Relaxed surfaces of Mg3MoN4 (Pmn21)

Miller indices refer to the conventional cell with roughly a = 6.7 Å, b = 5.8 Å, c = 5.4 Å. A slab's termination, or an adsorbate's site, needn't be the most stable one. Unless it was free, the lattice is the bulk crystal's, which may come from another functional.

A (010) slab (12 Mg, 4 Mo and 16 N atoms), relaxed in r2SCAN:
32
Lattice="5.2285 0 0 0 6.7262 0 0 0 24.2448" pbc="T T F"
N 4.649 1.818 7.389
N 4.649 4.908 7.389
Mg 2.661 1.695 7.517
Mg 2.661 5.031 7.517
Mg 5.185 0 8.221
N 1.873 3.363 8.217
Mo 5.22 3.363 8.199
N 2.045 0 8.412
N 4.671 3.363 10.014
Mo 2.61 0 10.221
N 4.442 0 10.217
Mg 2.576 3.363 10.181
N 2.052 1.543 11.099
Mg 5.173 1.707 11.118
Mg 5.173 5.019 11.118
N 2.052 5.183 11.099
Mg 2.559 1.656 13.126
N 4.666 1.82 13.146
N 4.666 4.906 13.146
Mg 2.559 5.07 13.126
N 1.828 3.363 14.028
Mo 5.224 3.363 14.024
Mg 5.191 0 14.064
N 2.057 0 14.231
N 4.659 3.363 15.833
Mo 2.606 0 16.046
N 4.487 0 16.028
Mg 2.571 3.363 16.024
Mg 0.047 1.668 16.728
Mg 0.047 5.058 16.728
N 2.035 1.545 16.856
N 2.035 5.181 16.856

A (110) slab (18 Mg, 6 Mo and 24 N atoms), relaxed in r2SCAN:
48
Lattice="5.2285 0 0 0 8.8918 0 0 0 26.9966" pbc="T T F"
N 2.025 8.372 7.393
Mg 0.037 8.166 7.488
N 4.647 6.27 7.8
Mg 2.649 6.507 7.798
N 2.018 2.365 8.475
Mg 0.021 2.504 8.551
Mo 2.602 0.654 8.703
N 4.488 0.667 8.701
N 1.852 5.673 9.435
Mo 5.226 5.677 9.444
N 4.653 3.931 9.831
Mg 2.572 3.791 9.853
N 2.072 0.028 10.41
Mg 5.187 8.86 10.553
N 4.681 6.85 10.79
Mg 2.565 6.956 10.924
Mg 5.18 3.195 11.73
N 2.06 3.291 11.82
Mg 2.564 1.274 11.997
N 4.669 1.203 12.146
Mg 5.186 6.344 12.744
N 2.055 6.201 12.813
Mo 2.615 4.453 13.165
N 4.457 4.468 13.185
Mo 0 0.611 13.832
N 1.843 0.595 13.811
N 4.669 7.754 14.184
Mg 2.571 7.611 14.252
N 2.055 3.86 14.85
Mg 5.179 3.789 14.999
N 4.674 1.772 15.177
Mg 2.566 1.868 15.267
Mg 5.179 6.999 16.073
N 2.066 7.105 16.206
Mg 2.572 5.095 16.444
N 4.686 5.036 16.586
Mg 5.187 1.273 17.143
N 2.039 1.132 17.166
Mo 2.612 8.278 17.552
N 4.466 8.282 17.562
N 1.874 4.397 18.296
Mo 5.216 4.41 18.293
Mg 2.635 2.56 18.446
N 4.632 2.698 18.522
Mg 0.035 7.448 19.199
N 2.033 7.685 19.197
Mg 2.651 5.789 19.509
N 4.64 5.583 19.603

A (120) slab (24 Mg, 8 Mo and 32 N atoms), relaxed in r2SCAN:
64
Lattice="5.2285 0 0 0 14.6557 0 0 0 26.1331" pbc="T T F"
N 4.63 3.755 7.405
Mg 2.645 3.996 7.472
Mg 0.027 5.645 7.693
N 2.015 5.892 7.667
N 4.651 0.931 8.67
Mg 2.659 0.887 8.833
N 1.868 2.697 8.776
Mo 5.217 2.67 8.78
Mo 2.595 6.616 9.262
N 4.481 6.628 9.264
N 2.012 8.32 9.543
Mg 0.015 8.431 9.645
N 4.662 12.263 10.118
Mg 2.66 12.415 10.181
Mg 5.191 14.27 10.166
N 2.053 14.33 10.327
N 4.681 3.409 10.439
Mg 2.568 3.493 10.591
N 2.065 5.508 10.711
Mg 5.181 5.388 10.805
Mg 2.572 9.251 11.29
N 4.648 9.406 11.295
N 1.855 11.166 11.487
Mo 5.226 11.188 11.485
Mo 2.613 0.394 11.994
N 4.447 0.393 11.995
Mg 5.171 2.329 12.13
N 2.057 2.162 12.174
Mg 2.553 6.201 12.599
N 4.671 6.077 12.725
Mg 5.182 8.13 12.857
N 2.056 8.176 13.001
N 4.671 11.875 13.132
Mg 2.568 11.92 13.276
N 2.057 13.974 13.408
Mg 5.167 13.85 13.534
Mg 2.557 3.066 14.003
N 4.671 3.233 13.959
N 1.833 5.002 14.138
Mo 5.227 5.001 14.139
Mo 2.611 8.863 14.648
N 4.469 8.884 14.646
N 2.034 10.645 14.838
Mg 5.186 10.799 14.843
Mg 2.567 0.007 15.328
N 4.679 14.543 15.422
Mg 5.182 1.902 15.542
N 2.066 1.986 15.694
N 4.667 5.721 15.806
Mg 2.577 5.781 15.967
Mg 0.046 7.635 15.952
N 2.047 7.787 16.015
Mg 2.629 11.619 16.488
N 4.626 11.73 16.59
N 1.866 13.423 16.869
Mo 5.209 13.434 16.871
Mg 0.045 4.508 17.3
Mo 2.603 2.724 17.353
N 4.482 2.698 17.357
N 2.037 4.464 17.463
Mg 2.642 14.405 18.44
N 4.629 14.159 18.466
Mg 0.031 1.399 18.661
N 2.016 1.64 18.728
